Relaxed structures: Pmn21 Cu2ZnSiS4(110) on P-4m2 CdZnTe2(001) [zincblende (100)]

2 cells of Cu2ZnSiS4(110) on 6 of CdZnTe2(001), with [001] along [110]; the film is strained by +2.7% and −2.9% in the plane and +0.5% along its normal. The learned potential PET-MAD placed the film on the substrate, for up to three pairs of terminations. DFT then relaxed up to 6 Å on each side of the interface, with the rest of the substrate held and the rest of the film rigid, and the same atoms of each slab alone.

The strained slab of Pmn21 Cu2ZnSiS4(110) alone (32 Cu, 64 S, 16 Si and 16 Zn atoms), relaxed in r2SCAN+rVV10:
128
Lattice="4.4305 4.4305 0 -13.2915 13.2915 0 0 0 32" pbc="T T F"
S -1.234 1.287 6.744
S -7.88 7.933 6.745
S -3.982 8.521 7.269
S -10.628 15.166 7.269
Zn 0.507 2.57 7.416
Zn -6.139 9.216 7.416
Cu -2.856 10.399 7.647
Cu -9.502 17.045 7.647
S 0.865 7.995 7.876
S -10.212 10.211 7.876
S 0.195 4.655 8.236
S -6.451 11.301 8.237
Si 1.783 6.168 8.294
Si -4.863 12.814 8.294
Cu -1.991 4.944 8.518
Cu -8.637 11.59 8.518
S -5.636 6.086 9.15
S -12.282 12.731 9.15
Si -4.144 7.65 9.212
Si -10.79 14.296 9.212
S -2.221 6.839 9.642
Cu -0.524 8.364 9.628
S -8.867 13.485 9.642
Cu -7.17 15.009 9.628
Cu -0.055 3.377 10.164
Cu -6.7 10.023 10.164
S -1.69 1.778 10.25
S -8.336 8.425 10.25
S 2.022 2.48 10.691
Zn 3.721 4.13 10.709
S -4.624 9.126 10.691
Zn -2.925 10.776 10.709
S -4.049 4.146 11.704
Zn -2.378 5.782 11.718
S -10.695 10.791 11.704
Zn -9.024 12.428 11.718
S -0.278 4.813 12.03
Cu 1.265 6.485 11.988
S -6.924 11.459 12.03
Cu -5.38 13.13 11.988
Cu -4.757 8.098 12.736
Cu -11.403 14.744 12.736
S -6.36 6.476 12.838
S -13.006 13.122 12.838
Si -1.079 8.976 13.202
Si -7.725 15.622 13.202
S -2.616 7.471 13.266
S -9.261 14.116 13.266
S -1.931 2.353 13.915
S -8.576 8.998 13.915
Si -0.432 3.894 13.978
Si -7.078 10.54 13.978
S 1.499 3.047 14.345
S -5.147 9.693 14.345
Cu 3.124 4.639 14.452
Cu -3.522 11.284 14.452
S -4.557 4.68 15.125
S -11.203 11.326 15.125
Cu -2.879 6.219 15.175
Cu -9.525 12.865 15.175
S -0.809 5.333 15.509
Zn 0.851 7.012 15.53
S -7.455 11.978 15.509
Zn -5.794 13.658 15.53
S -0.304 0.401 16.503
Zn 1.371 2.059 16.473
S -6.949 7.047 16.503
Zn -5.275 8.705 16.473
Cu -1.639 9.4 16.826
Cu -8.285 16.046 16.826
S -3.186 7.734 16.88
S -9.832 14.379 16.88
Cu -0.999 4.34 17.559
Cu -7.645 10.986 17.559
S -2.602 2.718 17.662
S -9.248 9.363 17.662
Si 2.679 5.218 18.026
Si -3.966 11.864 18.026
S 1.143 3.712 18.09
S -5.503 10.358 18.09
S -4.818 5.24 18.738
S -11.464 11.886 18.738
Si -3.32 6.782 18.802
Si -9.965 13.428 18.802
S -1.389 5.934 19.169
S -8.035 12.58 19.169
Cu 0.237 7.526 19.276
Cu -6.409 14.172 19.276
S -0.799 0.922 19.949
S -7.445 7.567 19.949
Cu 0.88 2.461 19.999
Cu -5.766 9.107 19.999
S -3.695 8.243 20.304
Zn -2.057 9.909 20.296
S -10.341 14.889 20.304
Zn -8.703 16.555 20.296
S -3.139 3.222 21.306
Zn -1.482 4.919 21.298
S -9.785 9.868 21.306
Zn -8.128 11.565 21.298
S 0.593 3.933 21.754
Cu 2.195 5.582 21.833
S -6.053 10.579 21.754
Cu -4.451 12.228 21.833
S -5.421 5.631 22.36
Cu -3.914 7.37 22.38
S -12.066 12.277 22.36
Cu -10.56 14.016 22.38
S -1.763 6.653 22.838
Si -0.193 8.131 22.783
S -8.409 13.299 22.838
Si -6.839 14.777 22.783
Cu -2.894 10.264 23.48
Cu -9.54 16.91 23.48
Si 0.538 2.976 23.716
Si -6.108 9.622 23.716
S -0.962 1.387 23.767
S -7.608 8.032 23.767
S -4.28 8.714 24.155
S -10.926 15.36 24.155
Cu -1.875 4.979 24.317
Cu -8.52 11.625 24.317
Zn 1.382 6.136 24.588
Zn -5.263 12.782 24.588
S -3.751 3.864 24.723
S -10.397 10.51 24.723
S 0.081 4.402 25.248
S -6.564 11.048 25.248
